Relaxed surfaces of Hf3Se2 (P63/mmc)

Miller indices refer to the conventional cell with roughly a = 3.4 Å, c = 19.6 Å. A slab's termination, or an adsorbate's site, needn't be the most stable one. Unless it was free, the lattice is the bulk crystal's, which may come from another functional.

A (0001) slab (12 Hf and 8 Se atoms), relaxed in r2SCAN+rVV10 with the first 10 atoms held:
20
Lattice="3.4557 0 0 0 5.9854 0 0 0 34.3741" pbc="T T F"
Hf 1.728 0.998 13.029
Hf 0 3.99 13.029
Hf 0 1.995 15.31
Hf 1.728 4.988 15.31
Se 0 0 17.187
Se 1.728 2.993 17.187
Hf 0 1.995 19.013
Hf 1.728 4.988 19.013
Se 0 0 20.84
Se 1.728 2.993 20.84
Se 0 5.83 7.558
Hf 1.728 1.057 9.215
Hf 0 3.956 9.332
Se 0 0.017 11.129
Se 1.728 2.984 11.192
Hf 0 2.006 22.726
Hf 1.728 4.975 22.729
Hf 1.728 0.966 24.99
Hf 0 3.992 25.08
Se 1.728 2.866 26.767

A (0001) slab (6 Hf and 4 Se atoms), relaxed in r2SCAN+rVV10 with the first 4 atoms held:
10
Lattice="3.4557 0 0 -1.7278 2.9927 0 0 0 32.4975" pbc="T T F"
Hf 1.728 0.998 13.029
Hf 0 1.995 15.31
Se 0 0 17.187
Hf 0 1.995 19.013
Se 0 0 7.608
Hf 1.728 0.998 9.255
Se 0 0 11.175
Se 0 0 20.837
Hf 0 1.995 22.738
Hf 1.728 0.998 25.005

A (10-10) slab (24 Hf and 16 Se atoms), relaxed in r2SCAN+rVV10:
40
Lattice="3.4557 0 0 0 19.3741 0 0 0 26.9708" pbc="T T F"
Se 0 3.079 7.451
Se 0 6.608 7.451
Hf 1.728 4.844 8.609
Hf 1.728 1.362 8.707
Hf 1.728 8.325 8.707
Hf 0 14.531 9.458
Hf 0 10.562 9.615
Hf 0 18.499 9.615
Se 1.728 12.614 10.1
Se 1.728 16.447 10.1
Se 1.728 3.111 10.682
Se 1.728 6.576 10.682
Hf 0 1.257 11.699
Hf 0 4.844 11.737
Hf 0 8.43 11.699
Hf 1.728 14.531 12.126
Hf 1.728 10.791 12.412
Hf 1.728 18.271 12.412
Se 0 12.74 13.225
Se 0 16.321 13.225
Se 0 3.053 13.746
Se 0 6.634 13.746
Hf 1.728 1.104 14.558
Hf 1.728 8.583 14.558
Hf 1.728 4.844 14.844
Hf 0 14.531 15.234
Hf 0 10.944 15.272
Hf 0 18.117 15.272
Se 1.728 12.798 16.289
Se 1.728 16.263 16.289
Se 1.728 2.927 16.871
Se 1.728 6.76 16.871
Hf 0 0.875 17.356
Hf 0 8.812 17.356
Hf 0 4.844 17.513
Hf 1.728 11.049 18.264
Hf 1.728 18.012 18.264
Hf 1.728 14.531 18.362
Se 0 12.766 19.519
Se 0 16.295 19.519

A (10-12) slab (24 Hf and 16 Se atoms), relaxed in r2SCAN+rVV10:
40
Lattice="3.4557 0 0 0 20.2776 0 0 0 25.4843" pbc="T T F"
Se 1.728 11.004 7.623
Hf 0 12.983 7.559
Hf 0 6.947 7.794
Se 0 1.103 7.885
Se 1.728 14.788 8.566
Hf 1.728 19.351 8.605
Hf 0 16.923 8.826
Se 0 4.516 8.879
Hf 1.728 8.753 9.263
Hf 1.728 2.474 9.492
Hf 1.728 12.354 10.065
Hf 1.728 5.986 10.528
Se 0 10.332 10.654
Se 1.728 0.25 10.98
Hf 1.728 15.981 11.402
Hf 0 18.45 11.418
Se 0 13.843 11.598
Se 1.728 3.671 11.919
Hf 0 7.972 12.087
Hf 0 1.673 12.446
Hf 0 11.538 13.038
Hf 0 5.239 13.397
Se 1.728 9.54 13.565
Se 0 19.645 13.886
Hf 0 15.038 14.066
Hf 1.728 17.508 14.083
Se 1.728 12.961 14.504
Se 0 2.879 14.83
Hf 1.728 7.224 14.957
Hf 1.728 0.857 15.42
Hf 1.728 10.736 15.992
Hf 1.728 4.458 16.221
Se 0 8.695 16.605
Hf 0 16.565 16.658
Hf 1.728 14.137 16.879
Se 1.728 18.7 16.918
Se 0 12.107 17.599
Hf 0 6.264 17.69
Hf 0 0.228 17.925
Se 1.728 2.207 17.861

A (10-11) slab (24 Hf and 16 Se atoms), relaxed in r2SCAN+rVV10 with the first 15 atoms held:
40
Lattice="3.4557 0 0 1.7278 19.6038 0 0 0 27.037" pbc="T T F"
Hf 3.456 4.178 11.722
Hf 3.456 17.715 11.795
Se 1.728 12.098 11.936
Hf 3.456 7.837 12.288
Se 1.728 15.708 12.494
Se 3.456 2.068 13.415
Hf 1.728 9.939 13.622
Se 3.456 5.678 13.973
Hf 1.728 0.061 14.115
Hf 1.728 13.599 14.187
Hf 1.728 3.721 14.68
Hf 1.728 17.258 14.752
Se 3.456 11.641 14.894
Hf 1.728 7.38 15.245
Se 3.456 15.251 15.452
Se 3.456 3.031 7.33
Se 3.456 6.623 7.874
Hf 1.728 1.089 8.286
Hf 1.728 14.328 8.514
Hf 1.728 4.659 8.706
Se 3.456 12.392 8.831
Hf 1.728 18.313 8.938
Se 3.456 16.209 9.341
Hf 1.728 8.19 9.373
Se 1.728 2.576 10.459
Hf 3.456 10.348 10.649
Se 1.728 6.107 11
Hf 3.456 14.038 11.121
Hf 3.456 0.561 11.22
Se 1.728 1.549 16.437
Hf 3.456 9.557 16.559
Se 1.728 5.207 17.01
Hf 1.728 19.092 17.064
Hf 3.456 13.193 17.16
Hf 3.456 3.256 17.478
Hf 3.456 16.706 17.657
Se 1.728 11.231 18.008
Hf 3.456 7.024 18.11
Se 1.728 14.753 18.598
Hf 1.728 8.959 19.382
